Relaxed structures: HfSeS on GaGeTe

In the stack, the two sheets are strained by up to about 3% to share a cell.

The stack (Ga14Ge14Hf9S9Se9Te14), relaxed in r2SCAN+rVV10:
69
Lattice="10.8919 0 0 5.4459 9.4326 0 0 0 28.6765" pbc="T T F"
Te 4.669 0.895 7.028
Te 11.672 2.246 7.028
Te 7.782 3.595 7.028
Te 3.888 4.941 7.028
Te 10.892 6.288 7.024
Te 7.002 7.634 7.028
Te 14.003 8.984 7.028
Ga 2.335 0.445 8.262
Ga 9.339 1.799 8.262
Ga 5.446 3.144 8.259
Ga 12.444 4.495 8.263
Ga 8.563 5.841 8.263
Ga 4.665 7.188 8.262
Ga 11.669 8.529 8.263
Ge 2.335 0.449 10.696
Ge 9.335 1.797 10.696
Ge 5.446 3.144 10.69
Ge 12.449 4.492 10.695
Ge 8.558 5.838 10.695
Ge 4.668 7.185 10.695
Ge 11.669 8.534 10.696
Ge 0 -0.001 11.477
Ge 7.001 1.349 11.476
Ge 3.114 2.695 11.476
Ge 10.115 4.043 11.477
Ge 6.223 5.389 11.475
Ge 13.226 6.737 11.478
Ge 9.336 8.084 11.478
Ga 6.997 1.351 13.907
Ga 3.121 2.699 13.905
Ga 10.114 4.053 13.907
Ga 6.223 5.386 13.904
Ga 13.22 6.731 13.909
Ga 9.342 8.081 13.91
Ga 5.443 9.427 13.905
Te 4.668 0.896 15.146
Te 11.678 2.246 15.117
Te 7.781 3.601 15.143
Te 6.996 7.626 15.135
Te 13.994 8.988 15.13
Te 3.893 4.939 15.15
Te 10.896 6.289 15.153
S 5.76 5.411 18.646
S 3.936 2.274 18.655
S 7.569 2.259 18.658
S 11.196 2.267 18.679
S 9.381 5.406 18.653
S 13.017 5.41 18.652
S 7.574 8.563 18.667
S 11.204 8.556 18.65
S 14.841 8.552 18.671
Hf 0.312 0.17 20.084
Hf 3.943 0.173 20.073
Hf 7.572 0.168 20.076
Hf 2.125 3.317 20.077
Hf 5.756 3.315 20.068
Hf 9.383 3.314 20.077
Hf 3.943 6.456 20.072
Hf 7.571 6.458 20.072
Hf 11.201 6.458 20.07
Se 2.129 1.222 21.705
Se 5.754 1.221 21.701
Se 9.381 1.218 21.706
Se 3.942 4.365 21.702
Se 7.566 4.363 21.702
Se 11.199 4.368 21.702
Se 5.758 7.502 21.704
Se 9.388 7.508 21.698
Se 13.015 7.504 21.699
